Relaxed surfaces of ZnMg31O32 (Pm-3m)

Miller indices refer to the conventional cell with roughly a = 8.4 Å. A slab's termination, or an adsorbate's site, needn't be the most stable one. Unless it was free, the lattice is the bulk crystal's, which may come from another functional.

A (100) slab (62 Mg, 64 O and 2 Zn atoms), relaxed in r2SCAN with the first 64 atoms held:
128
Lattice="8.4133 0 0 0 8.4133 0 0 0 29.0449" pbc="T T F"
O 0 0 11.344
Mg 2.103 0 11.369
O 4.207 0 11.367
Mg 6.311 0 11.369
Mg 0 2.103 11.369
O 2.102 2.102 11.37
Mg 4.207 2.103 11.369
O 6.312 2.102 11.37
O 0 4.207 11.367
Mg 2.103 4.207 11.369
O 4.207 4.207 11.368
Mg 6.31 4.207 11.369
Mg 0 6.311 11.369
O 2.102 6.312 11.37
Mg 4.207 6.31 11.369
O 6.312 6.312 11.37
Zn 0 0 13.472
O 2.127 0 13.472
Mg 4.207 0 13.472
O 6.286 0 13.472
O 0 2.127 13.472
Mg 2.103 2.103 13.472
O 4.207 2.105 13.472
Mg 6.311 2.103 13.472
Mg 0 4.207 13.472
O 2.105 4.207 13.472
Mg 4.207 4.207 13.472
O 6.309 4.207 13.472
O 0 6.286 13.472
Mg 2.103 6.311 13.472
O 4.207 6.309 13.472
Mg 6.311 6.311 13.472
O 0 0 15.599
Mg 2.103 0 15.574
O 4.207 0 15.576
Mg 6.311 0 15.574
Mg 0 2.103 15.574
O 2.102 2.102 15.573
Mg 4.207 2.103 15.574
O 6.312 2.102 15.573
O 0 4.207 15.576
Mg 2.103 4.207 15.574
O 4.207 4.207 15.575
Mg 6.31 4.207 15.574
Mg 0 6.311 15.574
O 2.102 6.312 15.573
Mg 4.207 6.31 15.574
O 6.312 6.312 15.573
Mg 0 0 17.678
O 2.105 0 17.678
Mg 4.207 0 17.678
O 6.309 0 17.678
O 0 2.105 17.678
Mg 2.103 2.103 17.678
O 4.207 2.104 17.678
Mg 6.31 2.103 17.678
Mg 0 4.207 17.678
O 2.104 4.207 17.678
Mg 4.207 4.207 17.678
O 6.309 4.207 17.678
O 0 6.309 17.678
Mg 2.103 6.31 17.678
O 4.207 6.309 17.678
Mg 6.31 6.31 17.678
O 0 0 7.139
O 4.207 0 7.142
O 2.104 2.104 7.142
O 6.31 2.104 7.142
O 0 4.207 7.142
O 4.207 4.207 7.143
O 2.104 6.31 7.142
O 6.31 6.31 7.142
Mg 2.105 0 7.184
Mg 6.309 0 7.184
Mg 0 2.105 7.184
Mg 4.207 2.104 7.186
Mg 2.104 4.207 7.186
Mg 6.31 4.207 7.186
Mg 0 6.309 7.184
Mg 4.207 6.31 7.186
Mg 0 0 9.251
O 2.104 0 9.267
Mg 4.207 0 9.262
O 6.309 0 9.267
O 0 2.104 9.267
Mg 2.103 2.103 9.263
O 4.207 2.103 9.27
Mg 6.31 2.103 9.263
Mg 0 4.207 9.262
O 2.103 4.207 9.27
Mg 4.207 4.207 9.263
O 6.31 4.207 9.27
O 0 6.309 9.267
Mg 2.103 6.31 9.263
O 4.207 6.31 9.27
Mg 6.31 6.31 9.263
O 0 0 19.748
Mg 2.099 0 19.785
O 4.207 0 19.78
Mg 6.315 0 19.785
Mg 0 2.099 19.785
O 2.102 2.102 19.78
Mg 4.207 2.102 19.786
O 6.311 2.102 19.78
O 0 4.207 19.78
Mg 2.102 4.207 19.786
O 4.207 4.207 19.779
Mg 6.311 4.207 19.786
Mg 0 6.315 19.785
O 2.102 6.311 19.78
Mg 4.207 6.311 19.786
O 6.311 6.311 19.78
Zn 0 0 21.873
O 2.113 0 21.905
Mg 4.207 0 21.862
O 6.3 0 21.905
O 0 2.113 21.905
Mg 2.1 2.1 21.866
O 4.207 2.101 21.906
Mg 6.314 2.1 21.866
Mg 0 4.207 21.862
O 2.101 4.207 21.906
Mg 4.207 4.207 21.863
O 6.312 4.207 21.906
O 0 6.3 21.905
Mg 2.1 6.314 21.866
O 4.207 6.312 21.906
Mg 6.314 6.314 21.866

A (100) slab (62 Mg, 64 O and 2 Zn atoms), relaxed in r2SCAN with the first 64 atoms held:
128
Lattice="8.4133 0 0 0 8.4133 0 0 0 29.067" pbc="T T F"
Zn 0 0 11.367
O 2.127 0 11.367
Mg 4.207 0 11.367
O 6.286 0 11.367
O 0 2.127 11.367
Mg 2.103 2.103 11.367
O 4.207 2.105 11.367
Mg 6.311 2.103 11.367
Mg 0 4.207 11.367
O 2.105 4.207 11.367
Mg 4.207 4.207 11.367
O 6.309 4.207 11.367
O 0 6.286 11.367
Mg 2.103 6.311 11.367
O 4.207 6.309 11.367
Mg 6.311 6.311 11.367
O 0 0 13.494
Mg 2.103 0 13.469
O 4.207 0 13.471
Mg 6.311 0 13.469
Mg 0 2.103 13.469
O 2.102 2.102 13.468
Mg 4.207 2.103 13.469
O 6.312 2.102 13.468
O 0 4.207 13.471
Mg 2.103 4.207 13.469
O 4.207 4.207 13.47
Mg 6.31 4.207 13.469
Mg 0 6.311 13.469
O 2.102 6.312 13.468
Mg 4.207 6.31 13.469
O 6.312 6.312 13.468
Mg 0 0 15.573
O 2.105 0 15.573
Mg 4.207 0 15.573
O 6.309 0 15.573
O 0 2.105 15.573
Mg 2.103 2.103 15.573
O 4.207 2.104 15.573
Mg 6.31 2.103 15.573
Mg 0 4.207 15.573
O 2.104 4.207 15.573
Mg 4.207 4.207 15.573
O 6.309 4.207 15.573
O 0 6.309 15.573
Mg 2.103 6.31 15.573
O 4.207 6.309 15.573
Mg 6.31 6.31 15.573
O 0 0 17.653
Mg 2.103 0 17.677
O 4.207 0 17.675
Mg 6.311 0 17.677
Mg 0 2.103 17.677
O 2.102 2.102 17.678
Mg 4.207 2.103 17.677
O 6.312 2.102 17.678
O 0 4.207 17.675
Mg 2.103 4.207 17.677
O 4.207 4.207 17.676
Mg 6.31 4.207 17.677
Mg 0 6.311 17.677
O 2.102 6.312 17.678
Mg 4.207 6.31 17.677
O 6.312 6.312 17.678
O 2.104 0 7.136
O 6.309 0 7.136
O 0 2.104 7.136
O 4.207 2.104 7.142
O 2.104 4.207 7.142
O 6.309 4.207 7.142
O 0 6.309 7.136
O 4.207 6.309 7.142
Mg 0 0 7.165
Mg 4.207 0 7.183
Mg 2.104 2.104 7.183
Mg 6.31 2.104 7.183
Mg 0 4.207 7.183
Mg 4.207 4.207 7.186
Mg 2.104 6.31 7.183
Mg 6.31 6.31 7.183
O 0 0 9.24
Mg 2.101 0 9.259
O 4.207 0 9.265
Mg 6.312 0 9.259
Mg 0 2.101 9.259
O 2.101 2.101 9.269
Mg 4.207 2.102 9.262
O 6.312 2.101 9.269
O 0 4.207 9.265
Mg 2.102 4.207 9.262
O 4.207 4.207 9.268
Mg 6.311 4.207 9.262
Mg 0 6.312 9.259
O 2.101 6.312 9.269
Mg 4.207 6.311 9.262
O 6.312 6.312 9.269
Zn 0 0 19.799
O 2.127 0 19.777
Mg 4.207 0 19.783
O 6.286 0 19.777
O 0 2.127 19.777
Mg 2.102 2.102 19.782
O 4.207 2.104 19.775
Mg 6.311 2.102 19.782
Mg 0 4.207 19.783
O 2.104 4.207 19.775
Mg 4.207 4.207 19.781
O 6.309 4.207 19.775
O 0 6.286 19.777
Mg 2.102 6.311 19.782
O 4.207 6.309 19.775
Mg 6.311 6.311 19.782
O 0 0 21.949
Mg 2.104 0 21.861
O 4.207 0 21.906
Mg 6.31 0 21.861
Mg 0 2.104 21.861
O 2.102 2.102 21.898
Mg 4.207 2.103 21.858
O 6.312 2.102 21.898
O 0 4.207 21.906
Mg 2.103 4.207 21.858
O 4.207 4.207 21.904
Mg 6.31 4.207 21.858
Mg 0 6.31 21.861
O 2.102 6.312 21.898
Mg 4.207 6.31 21.858
O 6.312 6.312 21.898
